Relaxed surfaces of PtRe5B (Cmcm)

Miller indices refer to the conventional cell with roughly a = 2.8 Å, b = 9.3 Å, c = 14.2 Å. A slab's termination, or an adsorbate's site, needn't be the most stable one. Unless it was free, the lattice is the bulk crystal's, which may come from another functional.

A (010) slab (6 B, 6 Pt and 30 Re atoms), relaxed in r2SCAN with the first 16 atoms held:
42
Lattice="2.8378 0 0 0 14.4003 0 0 0 28.1925" pbc="T T F"
B 1.419 10.8 11.724
Re 1.419 3.6 11.864
Re 0 1.21 12.42
Re 0 5.99 12.42
Re 1.419 8.41 12.812
Re 1.419 13.19 12.812
Re 0 10.8 13.368
B 0 3.6 13.507
Re 1.419 2.277 14.538
Re 1.419 4.924 14.538
Pt 0 0 14.918
Pt 0 7.2 14.918
Re 1.419 9.477 15.298
Re 1.419 12.124 15.298
B 0 10.8 16.328
Re 0 3.6 16.468
Re 0 3.6 7.361
Re 1.419 1.226 7.908
Re 1.419 5.974 7.908
Re 0 8.438 8.324
Re 0 13.162 8.324
Re 1.419 10.8 8.657
B 1.419 3.6 8.893
Re 0 2.263 9.906
Re 0 4.937 9.906
Pt 1.419 7.213 10.275
Pt 1.419 14.387 10.275
Re 0 9.49 10.652
Re 0 12.11 10.652
Re 1.419 1.239 16.995
Re 1.419 5.961 16.995
Re 0 8.431 17.469
Re 0 13.169 17.469
Re 1.419 10.8 18.023
B 1.419 3.6 18.188
Re 0 2.206 18.952
Re 0 4.994 18.952
Pt 1.419 0.027 19.515
Pt 1.419 7.173 19.515
Re 0 9.384 19.866
Re 0 12.216 19.866
B 1.419 10.8 20.468

A (001) slab (2 B, 2 Pt and 10 Re atoms), relaxed in r2SCAN with the first 4 atoms held:
14
Lattice="2.8378 0 0 1.4189 4.6041 0 0 0 27.7103" pbc="T T F"
Re 1.419 0.38 12.184
Re 2.838 2.498 13.25
Pt 0 0 14.46
Re 1.419 2.106 15.67
Pt 1.419 4.102 7.3
Re 2.838 2.289 8.655
Re 1.419 0.108 9.471
B 2.838 1.251 10.755
Re 1.419 2.954 10.961
Re 2.838 4.174 16.819
Re 2.838 1.608 17.944
B 1.419 3.327 18.235
Re 2.838 4.53 19.53
Re 1.419 2.349 20.185

A (021) slab (12 B, 12 Pt and 60 Re atoms), relaxed in r2SCAN with the first 32 atoms held:
84
Lattice="2.8378 0 0 0 30.2368 0 0 0 27.6762" pbc="T T F"
Re 0 6 11.645
Re 1.419 21.119 11.645
Re 1.419 14.751 11.869
Re 0 29.869 11.869
B 0 8.608 11.953
B 1.419 23.726 11.953
Pt 0 12.467 12.201
Pt 1.419 27.585 12.201
B 1.419 1.207 12.448
B 0 16.325 12.448
Re 1.419 10.182 12.532
Re 0 25.301 12.532
Re 1.419 3.814 12.756
Re 0 18.933 12.756
Re 1.419 7.661 13.338
Re 0 22.779 13.338
Re 0 1.707 14.013
Re 1.419 16.826 14.013
Re 0 14.38 14.211
Re 1.419 29.498 14.211
Pt 0 5.608 14.393
Pt 1.419 20.727 14.393
Re 1.419 11.955 14.575
Re 0 27.074 14.575
Re 0 9.51 14.774
Re 1.419 24.628 14.774
Re 1.419 3.556 15.448
Re 0 18.674 15.448
Re 1.419 7.402 16.031
Re 0 22.521 16.031
Re 1.419 1.034 16.255
Re 0 16.153 16.255
Re 0 19.49 7.424
Re 0 13.642 7.716
Re 1.419 28.663 7.697
B 0 0.157 7.849
Pt 1.419 11.242 7.801
Pt 0 26.292 7.821
B 1.419 15.404 7.887
B 0 22.529 7.929
B 1.419 7.45 8.067
Re 0 8.993 8.147
Re 1.419 24.053 8.166
Re 0 2.187 8.502
Re 1.419 17.518 8.457
Re 1.419 21.301 8.831
Re 0 6.264 9.049
Re 1.419 0.212 9.645
Re 0 15.404 9.633
Pt 1.419 4.123 9.791
Re 1.419 13.045 9.813
Re 0 28.134 9.799
Pt 0 19.276 10.016
Re 0 10.603 10.127
Re 1.419 25.648 10.16
Re 1.419 8.166 10.344
Re 0 23.211 10.337
Re 0 2.172 11.053
Re 1.419 17.288 11.119
B 1.419 9.983 16.347
B 0 25.068 16.374
Pt 1.419 13.867 16.584
Pt 0 28.986 16.572
B 0 2.674 16.865
Re 0 11.578 16.9
B 1.419 17.795 16.871
Re 1.419 26.689 16.924
Re 0 5.241 17.207
Re 1.419 20.329 17.21
Re 0 9.073 17.758
Re 1.419 24.18 17.778
Re 0 0.6 18.493
Re 1.419 2.976 18.463
Re 1.419 15.72 18.492
Re 0 18.086 18.476
Re 0 13.329 18.811
Pt 0 22.05 18.796
Re 1.419 28.462 18.815
Pt 1.419 7.024 19.029
Re 0 26.223 19.075
Re 1.419 11.025 19.195
Re 0 4.806 19.628
Re 1.419 19.911 19.644
Re 0 9.078 20.197

A (013) slab (10 B, 10 Pt and 50 Re atoms), relaxed in r2SCAN with the first 18 atoms held:
70
Lattice="2.8378 0 0 0 31.1525 0 0 0 23.8572" pbc="T T F"
Re 0 5.127 10.148
B 1.419 20.827 10.212
B 0 7.752 11.516
Re 1.419 23.452 11.581
Re 1.419 26.435 11.643
Re 1.419 18.757 11.829
Re 1.419 29.132 11.847
Pt 1.419 0.754 11.929
Pt 0 16.331 11.929
Re 0 21.129 11.863
Re 1.419 3.529 12.01
Re 0 11.533 11.995
Re 1.419 13.904 12.028
Re 1.419 6.226 12.214
Re 1.419 9.209 12.276
B 0 24.909 12.341
B 1.419 11.835 13.645
Re 0 27.535 13.709
Re 1.419 15.053 7.494
Re 1.419 18.328 7.484
B 0 30.715 7.473
Pt 0 8.137 7.607
Re 0 12.86 7.626
Pt 1.419 23.801 7.714
Re 0 3.394 7.81
Re 1.419 10.511 7.771
B 0 16.684 7.811
Re 1.419 5.795 7.917
Re 1.419 20.848 7.88
Re 1.419 26.541 7.934
Re 1.419 29.239 7.942
Re 1.419 1.068 8.031
B 1.419 3.64 9.42
Re 0 19.261 9.526
Re 0 22.451 9.505
Re 0 25.101 9.65
Re 0 14.631 9.666
Re 1.419 16.937 9.661
Re 1.419 7.459 9.842
Pt 1.419 12.214 9.806
Pt 0 27.877 9.806
Re 0 30.589 9.84
Re 0 9.826 9.903
Re 0 2.129 10.083
Re 0 30.532 13.774
Re 0 2.072 14.017
Re 0 22.836 13.954
Re 1.419 25.203 14.015
Pt 0 4.784 14.051
Pt 1.419 20.447 14.051
Re 0 7.56 14.207
Re 1.419 15.725 14.196
Re 0 18.03 14.191
Re 0 13.4 14.332
Re 0 10.211 14.352
B 1.419 29.021 14.438
Re 1.419 0.441 15.826
Re 1.419 3.423 15.916
Re 1.419 6.121 15.923
Re 1.419 26.866 15.941
Re 1.419 11.813 15.977
B 0 15.977 16.046
Re 0 29.267 16.047
Pt 1.419 8.86 16.144
Re 1.419 22.15 16.086
Re 0 19.801 16.231
Pt 0 24.524 16.251
B 0 1.946 16.385
Re 1.419 14.333 16.373
Re 1.419 17.608 16.363

A (041) slab (10 B, 10 Pt and 50 Re atoms), relaxed in r2SCAN with the first 22 atoms held:
70
Lattice="2.8378 0 0 1.4189 29.1663 0 0 0 25.5738" pbc="T T F"
Re 2.838 26.093 10.844
Re 2.838 2.915 11.072
Re 2.838 16.474 11.422
B 1.419 11.614 11.494
Pt 1.419 0.727 11.806
B 2.838 19.006 12.118
Re 1.419 14.146 12.191
Re 1.419 27.705 12.541
Re 1.419 4.526 12.769
Re 2.838 6.974 12.94
Re 1.419 9.426 12.945
Re 1.419 20.475 12.927
Pt 2.838 22.783 12.943
Re 1.419 25.091 12.959
Re 2.838 11.874 13.117
Re 1.419 17.861 13.345
Re 2.838 2.254 13.695
B 2.838 26.561 13.767
Pt 2.838 15.673 14.08
B 2.838 4.786 14.392
Re 2.838 29.093 14.464
Re 1.419 13.485 14.814
Pt 2.838 0.193 7.379
Re 2.838 13.032 7.804
B 1.419 18.364 8.093
Re 2.838 27.242 8.123
Re 2.838 3.868 8.217
Re 2.838 19.868 8.42
Pt 1.419 22.128 8.416
Re 1.419 6.227 8.479
Re 2.838 8.659 8.546
Re 1.419 10.984 8.522
Re 2.838 24.418 8.621
Re 2.838 17.048 8.892
Re 1.419 1.687 9.102
B 1.419 25.947 9.069
Pt 1.419 14.828 9.282
B 1.419 4.01 9.767
Re 1.419 28.357 9.966
Re 2.838 12.691 10.247
Re 1.419 18.747 10.46
Re 2.838 5.497 10.615
Re 2.838 21.177 10.634
Pt 1.419 7.801 10.657
Re 2.838 10.093 10.706
Re 1.419 23.699 10.69
Re 2.838 19.482 15.115
Re 1.419 6.307 15.181
Pt 2.838 8.601 15.224
Re 1.419 21.85 15.186
Re 1.419 10.904 15.271
Re 2.838 24.387 15.261
Re 1.419 26.802 15.431
Re 1.419 3.711 15.641
Re 1.419 17.055 16
B 2.838 12.392 16.112
Pt 2.838 1.565 16.598
Re 2.838 14.794 16.679
B 1.419 19.549 16.887
Re 2.838 28.507 16.992
Re 1.419 7.754 17.339
Re 2.838 21.13 17.266
Re 2.838 5.425 17.365
Re 2.838 10.177 17.403
Pt 1.419 23.424 17.456
Re 2.838 25.689 17.48
Re 1.419 12.555 17.645
Re 2.838 18.272 17.747
B 1.419 27.195 17.799
Re 1.419 3.369 18.078

A (023) slab (8 B, 8 Pt and 40 Re atoms), relaxed in r2SCAN with the first 23 atoms held:
56
Lattice="2.8378 0 0 1.4189 19.9536 0 0 0 28.387" pbc="T T F"
Re 2.838 3.78 11.836
Re 1.419 10.417 11.85
Re 2.838 19.225 12.172
B 1.419 17.557 12.345
Pt 2.838 12.748 12.532
B 1.419 7.939 12.719
Re 2.838 6.271 12.892
Re 1.419 1.762 13.228
Re 1.419 15.079 13.214
Re 2.838 9.077 13.905
Re 2.838 17.315 14.005
Pt 1.419 4.365 14.194
Re 1.419 11.368 14.382
Re 1.419 19.606 14.482
Re 1.419 6.967 15.159
Re 2.838 13.604 15.173
Re 2.838 2.459 15.495
B 1.419 0.79 15.668
Pt 1.419 15.935 15.855
B 2.838 11.126 16.042
Re 1.419 9.458 16.215
Re 2.838 18.266 16.537
Re 2.838 4.949 16.551
Re 2.838 2.543 7.424
Re 1.419 4.91 7.905
Re 1.419 0.611 8.636
Re 2.838 7.196 8.674
Re 1.419 16.302 8.828
Pt 1.419 9.538 9.135
B 2.838 14.836 9.218
B 2.838 4.656 9.522
Re 1.419 2.968 9.582
Re 1.419 18.547 9.922
Re 2.838 11.72 10.061
Re 1.419 5.957 10.553
Re 1.419 14.054 10.556
Pt 2.838 1.165 10.931
Re 2.838 8.234 11.037
Re 2.838 16.393 11.162
Re 1.419 12.291 17.269
Re 2.838 0.509 17.352
Pt 2.838 7.553 17.517
Re 1.419 2.788 17.836
Re 2.838 14.635 17.816
Re 1.419 16.964 18.332
Re 2.838 10.17 18.468
Re 1.419 5.648 18.804
B 2.838 3.988 18.953
B 1.419 13.95 19.175
Pt 2.838 19.148 19.25
Re 2.838 12.46 19.611
Re 2.838 1.52 19.726
Re 1.419 8.036 19.82
Re 1.419 3.772 20.563
Pt 1.419 10.562 20.762
Re 2.838 6.116 20.975

A (043) slab (10 B, 10 Pt and 50 Re atoms), relaxed in r2SCAN with the first 27 atoms held:
70
Lattice="2.8378 0 0 1.4189 31.9414 0 0 0 24.7394" pbc="T T F"
Re 2.838 8.303 10.72
Re 1.419 15.078 10.663
Re 1.419 18.968 10.711
B 1.419 21.593 10.658
Re 2.838 23.232 11.015
Re 1.419 5.907 11.252
Pt 1.419 1.991 11.411
Re 2.838 30.016 11.57
Re 1.419 12.691 11.807
Re 2.838 16.955 12.111
Re 1.419 27.62 12.103
B 2.838 14.33 12.164
Re 2.838 20.845 12.16
Pt 2.838 10.474 12.449
Re 2.838 0.103 12.738
B 2.838 6.618 12.734
Re 2.838 3.993 12.787
Re 2.838 25.269 12.796
Re 1.419 8.257 13.091
Re 1.419 22.873 13.328
Pt 1.419 18.957 13.487
Re 1.419 15.041 13.646
Re 1.419 29.657 13.883
Re 1.419 1.98 14.187
Re 1.419 5.87 14.236
Re 2.838 12.645 14.178
B 2.838 31.296 14.24
Pt 2.838 0.126 7.289
Re 1.419 27.845 7.507
Re 2.838 10.95 7.843
B 1.419 12.691 7.76
Re 2.838 25.684 8.12
Re 1.419 14.811 8.154
Re 1.419 19.053 8.228
Pt 1.419 8.613 8.279
Re 2.838 30.002 8.272
Re 1.419 23.389 8.738
Re 1.419 1.798 8.77
B 1.419 4.908 8.93
Re 2.838 6.455 8.957
Re 2.838 21.01 9.134
Pt 2.838 16.939 9.15
Re 2.838 12.975 9.518
Re 2.838 27.793 9.738
B 1.419 29.515 9.912
Re 2.838 3.855 10.037
Re 1.419 10.684 9.993
Re 1.419 31.899 10.058
Pt 1.419 25.491 10.408
Pt 2.838 27.47 14.497
B 2.838 23.635 14.793
Re 1.419 10.268 14.907
Re 2.838 17.115 14.883
Re 2.838 21.01 14.959
Re 1.419 25.299 15.195
Re 2.838 7.979 15.379
Pt 2.838 4.014 15.755
Re 1.419 31.911 15.764
Re 2.838 14.501 15.932
B 1.419 16.041 15.971
Re 1.419 19.118 16.069
Re 2.838 29.562 16.152
Re 1.419 22.951 16.262
Pt 1.419 12.342 16.619
Re 1.419 1.913 16.683
Re 1.419 6.146 16.744
Re 1.419 27.287 16.814
B 1.419 8.264 17.137
Re 2.838 10.004 17.056
Re 2.838 25.096 17.38

A (113) slab (10 B, 10 Pt and 50 Re atoms), relaxed in r2SCAN with the first 28 atoms held:
70
Lattice="4.8177 0 0 -2.3105 16.5396 0 0 0 25.5665" pbc="T T F"
B 1.348 15.468 10.766
Re 3.201 8.61 10.958
Pt -0.836 11.204 10.994
Re -0.055 13.798 11.031
B 1.798 6.94 11.223
Re 2.365 4.971 12.017
Re -0.19 6.511 11.982
Re -0.077 3.682 12.13
Re 0.759 9.178 12.12
Re 4.698 0.852 12.22
Pt 2.31 2.267 12.175
Re 1.552 11.895 12.23
Re -0.055 16.102 12.333
Re 2.501 14.563 12.368
B 0.512 14.134 13.127
Re 2.365 7.276 13.319
Pt 3.146 9.87 13.356
Re -0.891 12.464 13.392
B 0.963 5.606 13.584
Re 3.792 5.177 14.343
Re 1.53 3.637 14.378
Pt 1.475 0.933 14.536
Re 3.905 2.348 14.491
Re -0.077 7.844 14.481
Re 0.716 10.561 14.591
Re 1.552 16.057 14.582
Re 1.665 13.229 14.729
Re -0.891 14.769 14.694
Re -0.611 7.607 7.339
Re 1.503 9.252 7.408
Pt 4.051 4.933 7.482
Re 1.599 6.286 7.612
B 4.177 0.118 7.66
Re 4.047 2.238 7.729
Re 1.582 3.514 7.722
Re 1.637 0.755 7.76
Re 2.299 11.748 7.76
Re -1.645 14.653 7.805
Re -0.786 9.949 8.498
Pt -0.098 12.54 8.498
Re 0.745 15.086 8.64
B 2.693 8.214 8.777
Re 0.668 7.891 9.616
Re 3.278 6.288 9.661
Re 0.803 2.16 9.85
Re 0.806 5.065 9.76
Re 1.535 10.529 9.806
Re 3.196 0.903 9.885
Pt 3.209 3.56 9.856
Re 2.404 13.284 9.913
Re -1.466 15.967 9.989
B -0.332 12.8 15.495
Re 1.482 5.917 15.722
Pt 2.302 8.573 15.733
Re 3.09 11.123 15.723
B 0.062 4.136 15.886
Re 3.139 0.988 16.732
Re 0.757 2.219 16.745
Re -0.91 6.567 16.687
Re 0.814 14.764 16.744
Re 2.867 3.854 16.791
Re -0.151 9.225 16.835
Pt -1.601 16.05 16.892
Re 0.847 11.834 17.028
Re -1.673 13.355 17.069
Re 0.444 4.631 17.861
B -0.928 11.143 17.894
Pt 1.334 7.263 17.966
Re 2.222 9.92 17.986
B 4.025 2.696 18.055
